Relaxed crystal structures

Sc3InN (Pm-3m), relaxed in revTPSS:
{"group": "Pm-3m", "cell": {"a": 4.439}, "sites": [["Sc", "3c", 0, 0.5, 0.5], ["In", "1a", 0, 0, 0], ["N", "1b", 0.5, 0.5, 0.5]]}
